Relaxed structures: Fm-3m NdSb(100) on P63/mmc InGaO3(10-12)

4 cells of NdSb(100) on 2 of InGaO3(10-12), with [001] along [1-210]; the film is strained by +4.4% and +4.0% in the plane and −1.0% along its normal. The learned potential PET-MAD placed the film on the substrate, for up to three pairs of terminations. DFT then relaxed up to 6 Å on each side of the interface, with the rest of the substrate held and the rest of the film rigid, and the same atoms of each slab alone.

The interface (28 Ga, 28 In, 16 Nd, 84 O and 16 Sb atoms), relaxed in r2SCAN+rVV10:
172
Lattice="6.643 0 0 0 13.3323 0 0 0 43.2" pbc="T T F"
O 1.644 6.358 6.8
O 4.965 6.358 6.8
O 1.664 2.352 7.086
O 4.986 2.352 7.086
O 3.318 10.963 7.572
O 6.639 10.963 7.572
Ga 0.003 2.117 7.746
Ga 3.325 2.117 7.746
In 3.307 5.934 7.844
In 6.628 5.934 7.844
In 1.659 12.188 8.225
In 4.98 12.188 8.225
O -0.001 0.28 8.399
O 3.321 0.28 8.399
Ga 0 9.484 8.693
Ga 3.322 9.484 8.693
O 3.319 7.758 9.267
O 6.641 7.758 9.267
O 0.001 3.117 9.386
O 3.323 3.117 9.386
O 1.665 5.364 9.364
O 4.987 5.364 9.364
O 1.662 10.02 9.449
O 4.983 10.02 9.449
Ga 1.662 3.62 10.186
Ga 4.984 3.62 10.186
O 1.662 12.451 10.374
O 4.983 12.451 10.374
In 1.659 7.049 10.636
In 4.981 7.049 10.636
In 0.001 0.505 10.667
In 3.322 0.505 10.667
O 1.663 1.823 11.076
O 4.984 1.823 11.076
Ga 1.661 10.677 11.228
Ga 4.983 10.677 11.228
O 1.661 8.874 11.922
O 4.982 8.874 11.922
O 1.66 4.423 11.964
O 4.982 4.423 11.964
O 0 6.609 11.959
O 3.321 6.609 11.959
O 0.001 11.049 12.022
O 3.322 11.049 12.022
Ga 0 4.827 12.831
Ga 3.322 4.827 12.831
O 0 0.339 12.853
O 3.322 0.339 12.853
In 1.661 1.701 13.264
In 4.982 1.701 13.264
In 0 8.367 13.264
In 3.322 8.367 13.264
O 0 3.063 13.675
O 3.322 3.063 13.675
Ga 0 11.907 13.696
Ga 3.322 11.907 13.696
O 0 10.143 14.54
O 3.322 10.143 14.54
O 0 5.655 14.561
O 3.322 5.655 14.561
O 1.661 7.832 14.582
O 4.982 7.832 14.582
O 1.661 12.321 14.561
O 4.982 12.321 14.561
O 1.661 1.58 15.447
O 4.982 1.58 15.447
Ga 1.661 6.069 15.426
Ga 4.982 6.069 15.426
In 0 2.942 15.859
In 3.322 2.942 15.859
In 1.661 9.608 15.859
In 4.982 9.608 15.859
O 1.661 4.305 16.27
O 4.982 4.305 16.27
Ga 1.661 13.148 16.291
Ga 4.982 13.148 16.291
O 1.661 11.385 17.135
O 4.982 11.385 17.135
O 0 0.23 17.156
O 3.322 0.23 17.156
O 1.661 6.896 17.156
O 4.982 6.896 17.156
O 0 9.074 17.177
O 3.322 9.074 17.177
O 0 2.821 18.042
O 3.322 2.821 18.042
Ga 0 7.31 18.021
Ga 3.322 7.31 18.021
In 1.661 4.184 18.454
In 4.982 4.184 18.454
In 0 10.85 18.454
In 3.322 10.85 18.454
Ga 0 1.057 18.886
Ga 3.322 1.057 18.886
O 0 5.546 18.865
O 3.322 5.546 18.865
O 4.982 1.468 19.744
O 0.022 8.136 19.726
O 3.3 8.136 19.726
O 4.982 10.331 19.737
O 1.661 1.469 19.762
O 1.661 10.321 19.823
O 0.021 12.619 19.753
O 3.3 12.618 19.753
Ga 4.982 8.544 20.495
Ga 1.661 8.536 20.603
O 1.661 4.09 20.653
O 4.982 4.062 20.686
In 0.015 5.464 21.039
In 3.307 5.464 21.039
In 4.982 12.126 21.032
In 1.661 12.098 21.087
O 4.982 6.801 21.374
Ga 1.661 2.291 21.476
Ga 4.982 2.263 21.515
O 1.661 6.83 21.541
O 4.982 9.327 22.188
O 4.982 0.499 22.291
O 1.661 0.51 22.373
O 0.037 2.674 22.35
O 3.285 2.674 22.35
O 1.661 9.298 22.373
O 3.377 11.519 22.435
O 6.588 11.519 22.435
Ga 3.369 9.782 23.083
Ga 6.596 9.782 23.083
O 3.362 5.494 23.247
O 6.602 5.494 23.247
In 4.982 6.868 23.534
In 0.046 13.313 23.743
In 3.276 13.313 23.743
In 1.661 7.012 23.829
Ga 3.357 3.743 23.905
Ga 6.608 3.743 23.905
O 3.505 8.294 24.192
O 6.46 8.294 24.192
O 4.982 3.033 24.46
O 1.661 12.108 24.566
O 1.661 3.87 24.653
O 4.983 0.152 24.913
Sb 1.662 1.418 26.538
Nd 4.983 1.708 26.567
Nd 4.983 8.267 26.574
Sb 4.983 11.331 26.645
Sb 4.983 5.126 26.661
Sb 1.662 7.975 26.727
Nd 1.662 11.37 26.659
Nd 1.662 4.814 26.834
Nd 1.662 1.47 29.772
Sb 4.983 1.537 29.81
Nd 4.983 4.873 29.84
Sb 4.984 8.192 29.823
Nd 4.984 11.504 29.797
Sb 1.662 4.812 29.911
Nd 1.662 8.168 29.871
Sb 1.662 11.484 29.862
Sb 1.658 1.504 32.964
Nd 4.987 1.502 33.007
Nd 1.665 4.835 33.007
Sb 4.98 4.837 32.964
Sb 1.658 8.17 32.964
Nd 4.987 8.168 33.007
Nd 1.665 11.502 33.007
Sb 4.98 11.503 32.964
Nd 1.664 1.506 36.105
Nd 4.986 4.839 36.105
Nd 1.664 8.172 36.105
Nd 4.986 11.505 36.105
Sb 4.986 1.505 36.271
Sb 1.665 4.838 36.271
Sb 4.986 8.171 36.271
Sb 1.665 11.504 36.271

The strained slab of Fm-3m NdSb(100) alone (16 Nd and 16 Sb atoms), relaxed in r2SCAN+rVV10:
32
Lattice="6.643 0 0 0 13.3323 0 0 0 23.04" pbc="T T F"
Sb 1.661 1.569 6.766
Sb 4.983 4.902 6.766
Sb 1.661 8.236 6.766
Sb 4.983 11.569 6.766
Nd 4.983 1.569 6.943
Nd 1.662 4.902 6.942
Nd 4.983 8.236 6.942
Nd 1.662 11.568 6.943
Nd 1.661 1.566 9.956
Sb 4.983 1.567 10.01
Sb 1.661 4.9 10.01
Nd 4.983 4.899 9.956
Nd 1.661 8.232 9.956
Sb 4.982 8.233 10.01
Sb 1.661 11.566 10.01
Nd 4.983 11.565 9.956
Sb 1.656 1.562 13.124
Sb 4.977 4.895 13.124
Sb 1.656 8.228 13.124
Sb 4.977 11.561 13.124
Nd 4.984 1.561 13.167
Nd 1.663 4.894 13.167
Nd 4.984 8.227 13.167
Nd 1.663 11.56 13.167
Nd 1.662 1.565 16.265
Nd 4.983 4.897 16.265
Nd 1.662 8.231 16.265
Nd 4.983 11.564 16.265
Sb 4.983 1.563 16.431
Sb 1.662 4.896 16.431
Sb 4.983 8.23 16.431
Sb 1.662 11.563 16.431
